Relaxed structures: amorphous Co67Ta19B14

A learned potential made each cell by melting and quenching, and DFT then relaxed it at 0 K.

A cell of the glass, with its volume free (14 B, 67 Co and 19 Ta atoms), relaxed in r2SCAN:
100
Lattice="10.4231 0 0 0 10.4231 0 0 0 10.4231" pbc="T T T"
Co 1.182 9.404 0.044
Ta 1.208 4.589 0.144
B 9.731 3.034 0.182
Co 9.373 9.479 0.18
B 5.302 2.248 0.252
Co 3.193 8.15 0.322
Co 1.188 1.766 0.551
Co 3.442 3.11 0.589
B 7.71 0.023 0.714
Co 3.392 5.624 0.872
Co 7.235 8.349 0.87
B 4.54 9.526 0.991
Co 9.157 1.37 1.057
Co 5.318 6.915 1.108
Co 8.115 3.609 1.299
Co 9.719 5.261 1.456
Co 6.789 1.695 1.646
Co 7.469 6.079 1.647
Co 4.418 1.225 1.815
Ta 5.655 4.069 1.914
Ta 1.416 7.216 1.915
Co 9.379 7.715 1.85
B 0.206 9.364 1.908
Ta 2.439 10.105 2.247
B 3.317 4.192 2.391
Co 8.705 9.857 2.429
Co 2.297 2.362 2.624
Co 4.057 8.248 2.591
Ta 6.061 9.852 2.638
Ta 10.222 3.15 2.707
Co 1.498 4.94 2.73
Co 0.247 0.723 2.96
B 4.194 2.8 3.177
Co 8.275 1.651 3.272
Co 3.791 6.016 3.353
Co 7.48 7.978 3.356
Co 7.946 4.223 3.522
Ta 9.416 6.248 3.784
Co 5.755 1.592 3.867
Co 6.413 5.925 3.878
Co 0.287 8.776 3.881
B 1.424 2.497 4.353
Co 2.561 8.291 4.406
Co 4.224 10.2 4.354
Co 5.438 3.799 4.622
Co 2.699 4.217 4.64
Co 1.345 6.392 4.598
Co 1.905 0.445 4.655
Co 5.119 7.723 4.745
Co 8.828 10.367 4.685
B 8.953 8.438 4.842
Co 3.519 2.066 4.951
B 4.666 5.507 5.037
Co 10.122 1.787 5.072
Co 10.406 4.27 5.11
Ta 7.601 2.542 5.395
Co 7.468 7.342 5.589
Ta 6.544 9.954 5.639
Co 8.21 5.084 5.871
Co 3.317 6.328 6.084
B 1.602 5.101 6.151
Co 9.976 7.214 6.179
Co 5.362 1.717 6.3
Ta 0.619 9.866 6.363
B 8.928 0.868 6.539
Co 5.87 5.815 6.527
Ta 3.751 8.902 6.508
Ta 1.313 2.643 6.676
Co 8.631 9.263 6.837
Ta 4.052 3.862 6.98
Co 3.259 0.961 7.133
Co 9.128 2.991 7.248
Co 1.553 7.236 7.217
Co 6.004 7.989 7.285
Co 10.185 5.138 7.545
Co 7.233 1.157 7.744
Co 8.27 6.706 7.743
Ta 6.857 4.098 7.954
Co 2.047 4.969 8.046
Co 5.243 10.266 7.967
Co 10.359 8.661 8.449
Co 1.333 0.662 8.54
Co 2.484 8.973 8.527
Ta 4.195 6.491 8.58
Co 5.12 2.134 8.656
Ta 9.425 0.979 8.944
Co 2.658 2.698 8.882
Co 0.389 2.998 8.905
Ta 7.535 9.082 8.944
B 3.348 4.516 9.508
Co 8.912 4.473 9.468
Co 6.723 6.478 9.469
Co 1.612 6.922 9.575
Co 5.158 8.544 9.616
Co 5.26 4.329 9.844
Ta 3.435 0.513 9.901
Co 7.29 2.471 9.862
Ta 9.551 6.875 9.989
Co 5.942 0.29 10.332
B 7.144 4.742 10.387

A cell of the glass, with its volume free (14 B, 67 Co and 19 Ta atoms), relaxed in r2SCAN:
100
Lattice="10.4167 0 0 0 10.4167 0 0 0 10.4167" pbc="T T T"
Co 3.31 3.212 0.214
Co 0.59 9.127 0.217
Ta 3.023 8.418 0.261
Co 9.375 4.362 0.363
B 7.654 1.389 0.563
B 0.456 7.237 0.64
Co 8.794 10.019 0.622
Ta 1.397 5.148 0.95
B 9.243 8.034 0.866
B 0.279 0.569 1.007
Co 6.405 10.336 0.985
Co 9.44 2.069 1.138
Co 5.12 4.794 1.07
Co 5.408 8.184 1.217
Ta 3.996 0.825 1.461
Ta 7.403 5.984 1.511
Co 1.532 2.317 1.599
Co 7.319 3.258 1.676
B 5.102 2.954 1.895
Co 3.573 6.267 2.138
Co 1.766 10.182 2.087
Co 9.771 6.486 2.201
Co 7.604 8.439 2.203
B 6.128 1.574 2.293
Co 1.556 7.721 2.347
Co 3.249 3.732 2.484
Co 10.136 3.959 2.552
Co 10.029 9.062 2.586
Ta 8.105 0.421 2.854
Co 3.56 8.815 2.895
B 8.775 2.633 3.006
Co 5.594 9.867 3.099
Co 0.091 1.201 3.183
Co 5.692 4.373 3.351
Co 1.412 5.567 3.392
Co 2.547 1.423 3.58
Co 8.215 4.65 3.734
Ta 5.392 7.25 3.664
Co 4.734 2.009 3.751
Co 7.83 6.832 3.852
Co 1.427 3.349 3.979
B 3.947 0.094 4.108
Co 7.086 2.399 4.156
B 10.154 9.954 4.377
Co 2.766 7.196 4.495
Co 1.771 9.634 4.538
Ta 3.519 4.816 4.731
Ta 0.18 7.498 4.685
Co 8.416 8.85 4.808
Co 9.369 2.873 4.856
Co 8.747 0.718 5.19
Ta 6.231 0.142 5.287
Co 6.271 5.456 5.311
Ta 0.867 1.513 5.554
Ta 0.225 4.71 5.675
Co 3.486 0.998 5.905
Co 6.591 7.897 5.876
Ta 3.949 8.905 5.897
Ta 5.265 2.93 6.007
Co 7.76 4.021 6.041
Co 8.482 6.325 6.004
Co 4.639 6.585 6.326
Co 2.45 3.342 6.447
Co 10.318 9.733 6.418
Co 2.266 6.044 6.601
B 9.222 8.069 6.641
B 1.96 10.135 6.599
Co 1.649 8.239 7.039
Ta 7.931 1.84 7.109
Co 7.948 9.632 7.239
Co 0.026 6.495 7.44
Co 5.568 0.749 7.516
Co 10.24 2.818 7.468
Co 4.184 4.771 7.693
Co 6.618 6.164 7.808
Co 1.582 1.22 7.855
Co 5.666 8.649 7.883
B 8.483 7.135 7.972
Co 3.275 9.906 8.124
Co 6.232 3.375 8.161
Ta 8.796 4.706 8.15
Co 3.616 7.369 8.303
Ta 3.776 2.078 8.524
Ta 1.605 4.496 8.462
Co 9.913 8.57 8.537
B 1.407 9.514 8.783
Ta 9.9 0.639 9.069
Co 7.191 0.384 9.199
Co 1.429 7.045 9.248
B 4.88 4.161 9.536
Co 8.225 2.667 9.565
Co 4.862 10.043 9.746
Co 5.42 6.683 9.842
Ta 7.382 8.338 9.798
Co 0.706 2.733 9.884
Co 6.944 4.722 9.923
Co 9.359 6.517 9.872
Co 3.371 5.617 9.951
Co 2.105 0.657 10.186
Co 5.783 2.321 10.409

A cell of the glass, with its volume free (14 B, 67 Co and 19 Ta atoms), relaxed in r2SCAN:
100
Lattice="10.4393 0 0 0 10.4393 0 0 0 10.4393" pbc="T T T"
Co 1.023 6.204 0.014
Co 0.737 3.766 0.332
Co 2.749 2.099 0.624
B 5.018 2.84 0.643
Ta 7.414 7.596 0.566
Ta 4.586 8.648 0.566
B 7.939 4.044 0.7
Co 2.832 4.553 0.721
Co 9.434 5.415 0.692
Ta 5.447 5.252 0.79
Co 6.806 10.287 0.831
Co 2.484 10.26 0.893
Ta 0.181 1.264 1.105
Co 2.021 7.858 1.242
Co 9.118 9.76 1.263
Co 10.042 7.598 1.582
B 0.79 9.414 1.825
Ta 4.817 0.926 1.932
Co 6.688 3.088 1.867
Co 9.507 3.475 2.093
Co 7.663 5.526 2.201
Co 0.987 5.558 2.199
Co 3.528 6.299 2.217
Co 4.159 3.432 2.365
Co 5.744 7.21 2.548
Co 1.581 2.896 2.572
B 5.906 9.324 2.561
B 2.602 4.632 2.833
Co 7.891 8.289 2.927
Ta 7.726 0.809 3.035
Ta 3.475 8.996 3.178
Co 1.488 0.34 3.317
Co 9.558 6.064 3.441
Co 5.832 4.799 3.514
Co 1.119 7.829 3.477
Co 9.841 9.622 3.456
Co 3.358 1.469 3.903
Co 9.972 1.774 3.914
Co 5.853 2.453 3.928
Co 5.458 0.222 4.195
Ta 8.106 3.708 4.216
Co 0.453 4.166 4.22
Co 2.124 5.921 4.389
Co 4.458 6.416 4.465
B 1.454 2.362 4.572
Co 5.529 8.45 4.571
Ta 7.242 6.511 4.733
Ta 3.617 3.849 4.793
Co 7.628 9.476 4.913
Co 9.412 7.855 5.061
Co 1.024 9.235 5.287
B 1.035 0.842 5.369
Co 3.085 7.936 5.441
B 6.073 3.46 5.588
Co 9.531 0.067 5.738
Co 9.581 5.405 5.771
Co 4.767 1.845 5.928
B 5.931 10.048 5.965
Ta 7.392 1.501 6.095
Co 0.91 6.882 6.146
Ta 3.406 10.25 6.056
Co 5.551 5.245 6.166
Co 2.352 2.087 6.324
Ta 10.077 2.696 6.4
Co 1.485 4.449 6.43
Co 7.687 4.188 6.786
Ta 5.72 7.914 6.907
Ta 3.307 6.189 7.132
B 1.919 8.6 7.053
Co 1.101 0.195 7.336
Co 3.701 3.737 7.284
Co 7.914 6.55 7.289
Co 7.626 9.652 7.286
Ta 9.928 8.522 7.508
Co 5.243 0.208 7.691
B 3.855 1.702 7.837
Co 5.856 2.755 7.755
B 8.073 2.727 8.086
Co 3.725 8.499 8.204
Ta 10.105 5.117 8.277
Co 5.647 5.018 8.41
Ta 9.531 0.867 8.49
Co 1.511 7.39 8.597
B 7.624 7.978 8.604
Ta 1.598 2.479 8.724
Co 2.113 4.883 8.844
Co 2.858 0.148 8.923
Co 7.132 1.027 8.993
Co 5.684 7.033 9.246
Co 6.124 9.325 9.237
Co 4.108 3.488 9.462
Co 7.691 5.377 9.522
Co 9.47 7.234 9.535
Co 8.46 9.512 9.614
Co 9.211 3.122 9.749
Co 4.833 1.176 9.856
Co 6.66 3.126 9.891
B 2.491 8.652 9.88
Co 3.46 6.559 9.951
Co 0.511 9.268 10.045

A cell of the glass, with its volume free (14 B, 67 Co and 19 Ta atoms), relaxed in r2SCAN:
100
Lattice="10.418 0 0 0 10.418 0 0 0 10.418" pbc="T T T"
B 6.97 5.167 0.039
Ta 0.866 3.564 0.054
Co 8.221 6.855 0.075
Co 5.845 7.193 0.089
Ta 0.001 0.808 0.281
Co 3.561 3.296 0.295
Co 0.001 5.806 0.267
Co 8.642 9.56 0.268
Ta 0.2 8.224 0.519
Co 2.4 1.317 0.867
Co 8.55 4.245 0.922
Co 6.295 9.845 0.935
Co 3.825 9.797 1.191
Ta 7.778 1.558 1.446
Co 5.265 1.418 1.631
Co 6.07 3.71 1.64
Co 6.662 5.878 1.946
Co 2.214 7.385 1.875
Co 1.529 9.733 1.893
Ta 3.822 5.528 2.039
Co 10.035 2.51 2.104
Co 4.914 7.875 2.149
Co 1.964 3.086 2.289
Co 9.081 6.359 2.323
Ta 7.62 8.295 2.34
Co 9.424 10.203 2.523
Ta 0.746 5.234 2.627
B 5.197 9.904 2.735
Co 4.22 3.168 2.757
Co 3.398 0.976 3.025
Co 7.117 0.073 3.435
Ta 8.303 4.026 3.367
B 5.896 6.818 3.575
Ta 0.207 8.037 3.644
Ta 0.916 0.839 3.694
Co 6.407 2.394 3.707
B 2.157 6.614 3.82
Ta 3.116 8.976 3.756
B 7.463 6.148 3.958
B 2.55 2.531 4.147
Co 5.561 4.741 4.091
Co 2.804 4.573 4.193
Co 8.811 1.649 4.27
Co 0.504 3.298 4.269
Co 4.071 6.729 4.348
Co 5.697 8.636 4.464
Co 5.094 0.466 4.691
Co 9.326 5.904 4.838
Co 4.386 2.757 5.021
Co 7.987 7.919 4.983
Co 9.524 9.874 5.015
Co 2.983 0.842 5.433
Co 1.065 5.517 5.527
Co 7.326 4.552 5.704
Co 7.125 10.146 5.741
Co 5.965 6.501 5.768
Co 1.413 9.457 5.792
Co 2.274 7.323 5.861
Co 6.578 1.978 5.998
Co 0.566 1.263 6.218
Ta 9.498 3.528 6.225
Co 3.984 8.89 6.209
Co 3.815 5.44 6.283
Co 10.207 7.795 6.344
Ta 2.022 3.223 6.394
Co 8.721 1.044 6.736
B 8.626 9.222 6.754
Co 5.389 3.836 6.857
B 10.051 5.765 6.925
Co 8.222 6.516 6.986
Co 5.251 0.246 7.265
Co 3.963 2.181 7.373
Ta 6.451 8.415 7.396
Co 2.587 0.179 7.527
B 2.183 6.079 7.678
Co 7.683 3.027 7.795
Co 0.854 4.597 8.057
Co 4.125 7.021 8.125
Co 1.984 8.191 8.082
Ta 0.068 9.987 8.081
B 5.914 2.142 8.156
Ta 6.256 5.577 8.224
B 3.744 9.216 8.294
Co 10.016 2.255 8.449
Co 3.304 4.417 8.412
Co 8.688 8.319 8.539
Co 0.202 6.914 8.571
Co 1.93 1.949 8.841
Ta 7.549 0.603 8.923
B 4.881 3.366 8.936
Ta 8.905 4.823 8.905
Co 5.27 9.157 9.388
Ta 4.478 1.049 9.665
B 7.166 8.637 9.796
Co 2.197 9.844 9.845
Co 6.652 3.135 9.926
B 8.771 2.624 9.976
Co 2.277 5.846 10.049
Co 4.871 5.117 10.229
Co 3.499 7.79 10.353
